Relaxed structures: Im-3m Ir3Ge7(110) on P3221 SiO2(01-11)

2 cells of Ir3Ge7(110) on 3 of SiO2(01-11), with [1-1-1] along [1-213]; the film is strained by −2.7% and −3.4% in the plane and +2.7% along its normal. The learned potential PET-MAD placed the film on the substrate, for up to three pairs of terminations. DFT then relaxed up to 6 Å on each side of the interface, with the rest of the substrate held and the rest of the film rigid, and the same atoms of each slab alone.

The strained slab of Im-3m Ir3Ge7(110) alone (56 Ge and 24 Ir atoms), relaxed in r2SCAN+rVV10:
80
Lattice="-2.437 6.8404 0 -12.185 -6.8404 0 0 0 25.6" pbc="T T F"
Ge -7.552 -3.812 6.721
Ge -9.788 -2.219 6.722
Ge -2.68 3.029 6.721
Ge -4.915 4.622 6.723
Ge -11.211 0.362 8.147
Ge -8.561 0.448 8.145
Ge -3.9 0.363 8.147
Ge -1.249 0.448 8.145
Ge -11.922 -4.269 8.177
Ge -12.726 -1.764 8.179
Ge -5.415 -1.764 8.179
Ge -7.048 2.571 8.177
Ir -9.482 -4.141 8.392
Ir -7.856 -1.89 8.391
Ir -4.608 2.7 8.392
Ir -2.982 4.95 8.392
Ge -7.459 -3.888 9.864
Ge -9.878 -2.144 9.864
Ge -2.585 2.953 9.864
Ge -5.004 4.697 9.864
Ge -10.288 -5.282 10.429
Ir -11.88 -0.764 10.417
Ir -4.569 -0.764 10.417
Ge -7.049 -0.749 10.428
Ir -7.894 1.573 10.418
Ge -5.414 1.558 10.429
Ir -0.583 1.573 10.418
Ge -2.175 6.092 10.428
Ge -12.324 -3.016 11.41
Ge -9.886 0.404 11.38
Ge -2.575 0.404 11.38
Ge -7.45 3.825 11.41
Ir -10.34 -1.846 12.435
Ir -9.434 2.655 12.434
Ir -2.123 2.654 12.434
Ir -5.466 4.994 12.435
Ge -9.486 -4.181 12.489
Ge -7.851 -1.85 12.487
Ge -4.612 2.66 12.489
Ge -2.977 4.99 12.487
Ge -12.305 -5.585 12.995
Ge -12.338 -0.443 12.993
Ge -5.027 -0.443 12.993
Ge -7.431 1.255 12.995
Ir -10.315 -5.327 14.542
Ir -14.334 -0.703 14.539
Ir -7.023 -0.703 14.539
Ir -5.441 1.513 14.542
Ge -11.095 -3 14.606
Ge -6.243 -3.033 14.6
Ge -9.485 -0.757 14.602
Ge -2.174 -0.757 14.602
Ge -10.29 1.564 14.603
Ge -2.979 1.564 14.603
Ge -6.221 3.84 14.606
Ge -1.369 3.807 14.6
Ge -12.274 -5.621 16.171
Ge -12.378 -0.415 16.167
Ge -5.067 -0.415 16.167
Ge -7.4 1.219 16.171
Ir -10.376 -1.816 16.622
Ir -9.401 2.63 16.62
Ir -2.09 2.63 16.62
Ir -5.502 5.024 16.622
Ge -9.455 -4.13 16.831
Ge -7.884 -1.898 16.835
Ge -4.581 2.71 16.831
Ge -3.01 4.943 16.835
Ge -12.335 -3.011 17.895
Ge -9.892 0.406 17.912
Ge -2.581 0.405 17.912
Ge -7.461 3.829 17.895
Ir -12.687 -5.331 18.546
Ir -11.974 -0.697 18.542
Ir -4.663 -0.697 18.542
Ir -7.813 1.51 18.546
Ge -10.312 -5.291 18.939
Ge -14.348 -0.733 18.949
Ge -7.037 -0.733 18.949
Ge -5.438 1.549 18.939
